Relaxed crystal structures

Ta3S4 (P3m1), relaxed in r2SCAN+rVV10:
{"group": "P3m1", "cell": {"a": 3.28, "c": 12.706}, "sites": [["Ta", "1a", 0, 0, 0.1265], ["Ta", "1a", 0, 0, 0.387], ["Ta", "1a", 0, 0, 0.6458], ["S", "1b", "1/3", "2/3", 0.0038], ["S", "1b", "1/3", "2/3", 0.255], ["S", "1b", "1/3", "2/3", 0.5127], ["S", "1c", "2/3", "1/3", 0.7676]]}

TaS3 (P21/m), relaxed in r2SCAN+rVV10:
{"group": "P2_1/m", "cell": {"a": 7.059, "b": 3.35, "c": 6.83, "beta": 80.33}, "sites": [["Ta", "2e", 0.7502, 0.25, 0.1081], ["S", "2e", 0.8911, 0.75, 0.8547], ["S", "2e", 0.492, 0.75, 0.1918], ["S", "2e", 0.7706, 0.75, 0.3735]]}

TaS3 (C2/m), no spin, relaxed in r2SCAN+rVV10:
{"group": "C2/m", "cell": {"a": 12.484, "b": 3.397, "c": 6.882, "beta": 95.33}, "sites": [["Ta", "4i", 0.1884, 0.5, 0.2326], ["S", "4i", 0.3214, 0, 0.1411], ["S", "4i", 0.149, 0, 0.4842], ["S", "4i", 0.0358, 0, 0.1487]]}

TaS3 (C2/m), relaxed in r2SCAN+rVV10:
{"group": "C2/m", "cell": {"a": 19.791, "b": 3.382, "c": 11.511, "beta": 127.5}, "sites": [["Ta", "4i", 0.3602, 0.5, 0.0499], ["Ta", "4i", 0.2776, 0.5, 0.3657], ["S", "4i", 0.2446, 0, 0.8855], ["S", "4i", 0.1625, 0, 0.1996], ["S", "4i", 0.4612, 0, 0.0856], ["S", "4i", 0.4276, 0, 0.2533], ["S", "4i", 0.3827, 0, 0.4009], ["S", "4i", 0.327, 0, 0.5636]]}

TaS3 (P21/m), no spin, relaxed in r2SCAN+rVV10:
{"group": "P2_1/m", "cell": {"a": 9.869, "b": 3.387, "c": 11.411, "beta": 128.16}, "sites": [["Ta", "2e", 0.2235, 0.25, 0.0529], ["Ta", "2e", 0.0622, 0.25, 0.37], ["S", "2e", 0.9871, 0.75, 0.8843], ["S", "2e", 0.8314, 0.75, 0.2017], ["S", "2e", 0.4207, 0.75, 0.0812], ["S", "2e", 0.362, 0.75, 0.2613], ["S", "2e", 0.2777, 0.75, 0.4099], ["S", "2e", 0.159, 0.75, 0.5693]]}

Ta3S2 (I4/mmm), relaxed in r2SCAN+rVV10:
{"group": "I4/mmm", "cell": {"a": 3.309, "c": 15.81}, "sites": [["Ta", "2a", 0, 0, 0], ["Ta", "4e", 0, 0, 0.3977], ["S", "4e", 0, 0, 0.1677]]}

Ta3S (P4/nmm), no spin, relaxed in r2SCAN+rVV10:
{"group": "P4/nmm", "origin": 2, "cell": {"a": 3.294, "c": 12.705}, "sites": [["Ta", "2c", 0.25, 0.25, 0.0663], ["Ta", "2c", 0.25, 0.25, 0.807], ["Ta", "2c", 0.25, 0.25, 0.3277], ["S", "2c", 0.25, 0.25, 0.5939]]}

Ta3S2 (I4/mmm), relaxed in r2SCAN+D4:
{"group": "I4/mmm", "cell": {"a": 3.312, "c": 16.036}, "sites": [["Ta", "2a", 0, 0, 0], ["Ta", "4e", 0, 0, 0.3993], ["S", "4e", 0, 0, 0.1654]]}

Ta3S (P4/nmm), relaxed in r2SCAN+D4:
{"group": "P4/nmm", "origin": 2, "cell": {"a": 3.298, "c": 12.801}, "sites": [["Ta", "2c", 0.25, 0.25, 0.066], ["Ta", "2c", 0.25, 0.25, 0.808], ["Ta", "2c", 0.25, 0.25, 0.3254], ["S", "2c", 0.25, 0.25, 0.5965]]}

Ta7S2 (I4/mmm), relaxed in r2SCAN+rVV10:
{"group": "I4/mmm", "cell": {"a": 3.295, "c": 28.662}, "sites": [["Ta", "2a", 0, 0, 0], ["Ta", "4e", 0, 0, 0.4419], ["Ta", "4e", 0, 0, 0.1139], ["Ta", "4e", 0, 0, 0.3262], ["S", "4e", 0, 0, 0.2084]]}
